Relaxed structures: Si0.21875Ge0.78125/Si0.9375Sn0.0625 on Si0.9375Sn0.0625(001)

Each layer is strained to the substrate's lattice, and an alloy is one quasirandom cell.

Bulk Si0.21875Ge0.78125, strained in its (001) plane (25 Ge and 7 Si atoms), relaxed in r2SCAN+rVV10:
32
Lattice="7.7782 0 0 0 7.7782 0 0 0 11.3369" pbc="T T T"
Ge 0.004 0.022 0.736
Ge 0.01 3.865 0.685
Ge 3.88 3.888 0.714
Si 3.885 0.002 0.763
Si 5.817 0.008 2.104
Ge 1.937 3.907 2.149
Ge 5.842 3.88 2.125
Si 1.961 7.762 2.126
Ge 1.922 1.913 3.539
Ge 5.857 1.908 3.544
Si 1.943 5.863 3.511
Ge 5.834 5.869 3.514
Si 0.004 1.928 4.949
Ge 3.859 5.847 4.931
Ge 0.029 5.851 4.926
Ge 3.886 1.933 4.955
Ge 0.004 3.867 6.335
Ge 0.03 0.023 6.372
Ge 3.859 0.001 6.4
Ge 3.885 3.89 6.365
Si 1.936 0.008 7.794
Ge 5.841 0.004 7.789
Ge 1.94 3.882 7.799
Ge 5.838 3.885 7.794
Ge 1.922 1.91 9.222
Ge 5.856 1.936 9.247
Ge 5.833 5.841 9.218
Ge 1.944 5.869 9.194
Si 0.01 1.93 10.639
Ge 0.004 5.845 10.634
Ge 3.88 1.906 10.662
Ge 3.884 5.872 10.657

A superlattice of the two layers (36 Ge, 58 Si and 2 Sn atoms), relaxed in r2SCAN:
96
Lattice="7.7782 0 0 0 7.7782 0 0 0 33.4966" pbc="T T T"
Ge 3.89 3.889 0.647
Si 3.892 -0.001 0.704
Ge 0.002 3.91 0.659
Ge 0 7.758 0.718
Ge 1.948 3.92 2.108
Ge 5.833 3.891 2.101
Si 1.972 7.751 2.093
Si 5.809 7.775 2.08
Ge 1.923 1.915 3.499
Ge 5.858 1.907 3.513
Si 1.958 5.864 3.493
Ge 5.822 5.87 3.506
Si 0.008 1.929 4.925
Ge 3.884 1.934 4.933
Ge 3.857 5.847 4.936
Ge 0.033 5.85 4.905
Ge 0.006 3.866 6.325
Ge 0.033 0.025 6.36
Ge 3.857 0.008 6.399
Ge 3.885 3.885 6.364
Si 1.934 0.011 7.798
Ge 5.844 0.007 7.793
Ge 1.938 3.879 7.804
Ge 5.841 3.882 7.799
Ge 1.919 1.909 9.236
Ge 5.834 5.841 9.231
Ge 1.943 5.87 9.205
Ge 5.858 1.936 9.264
Si 0.011 1.929 10.664
Ge 3.877 1.906 10.685
Ge 0.006 5.845 10.659
Ge 3.882 5.873 10.679
Ge 0.006 0.024 12.106
Si 3.881 0.002 12.131
Ge 0.013 3.862 12.054
Ge 3.875 3.888 12.084
Si 5.816 0.01 13.474
Ge 1.935 3.905 13.537
Ge 5.842 3.878 13.496
Si 1.961 7.763 13.508
Ge 1.922 1.908 14.938
Ge 5.855 1.906 14.922
Si 1.939 5.868 14.899
Ge 5.837 5.87 14.883
Ge 3.868 5.848 16.312
Ge 0.02 5.855 16.324
Ge 3.895 1.931 16.362
Si 7.771 1.924 16.352
Si 0 0.019 17.739
Si 3.897 3.903 17.707
Si 7.768 3.871 17.687
Si 3.887 7.764 17.749
Si 1.943 3.891 19.017
Si 5.833 3.897 19.066
Si 1.945 7.775 19.091
Si 5.831 7.769 19.09
Si 5.818 1.949 20.423
Si 1.957 1.979 20.387
Si 1.937 5.797 20.405
Si 5.837 5.828 20.45
Si 0.019 1.969 21.72
Si 3.867 1.968 21.782
Si 0.02 5.806 21.785
Si 3.864 5.806 21.781
Si 0.111 0.03 23.033
Si 0.002 3.852 23.143
Si 3.77 7.777 23.08
Si 3.886 3.887 23.188
Si 1.915 0.027 24.514
Sn 5.852 0.024 24.532
Si 1.921 3.867 24.523
Si 5.857 3.856 24.532
Si 1.827 5.834 25.819
Si 1.939 1.953 25.931
Si 5.962 5.705 25.933
Si 5.833 2.064 26.045
Si 0.023 1.972 27.342
Si 3.863 1.977 27.347
Si 0.034 5.806 27.335
Sn 3.866 5.813 27.333
Si 0.004 0.004 28.669
Si 0.037 3.886 28.737
Si 3.891 0.122 28.772
Si 3.861 3.776 28.834
Si 1.926 0.024 30.07
Si 5.858 0.027 30.067
Si 5.853 3.866 30.098
Si 1.93 3.867 30.154
Si 5.829 5.849 31.411
Si 1.952 5.859 31.434
Si 1.919 1.92 31.481
Si 5.863 1.932 31.467
Si 0.002 1.927 32.832
Si 3.891 1.903 32.795
Si 3.896 5.875 32.79
Si 7.774 5.853 32.76
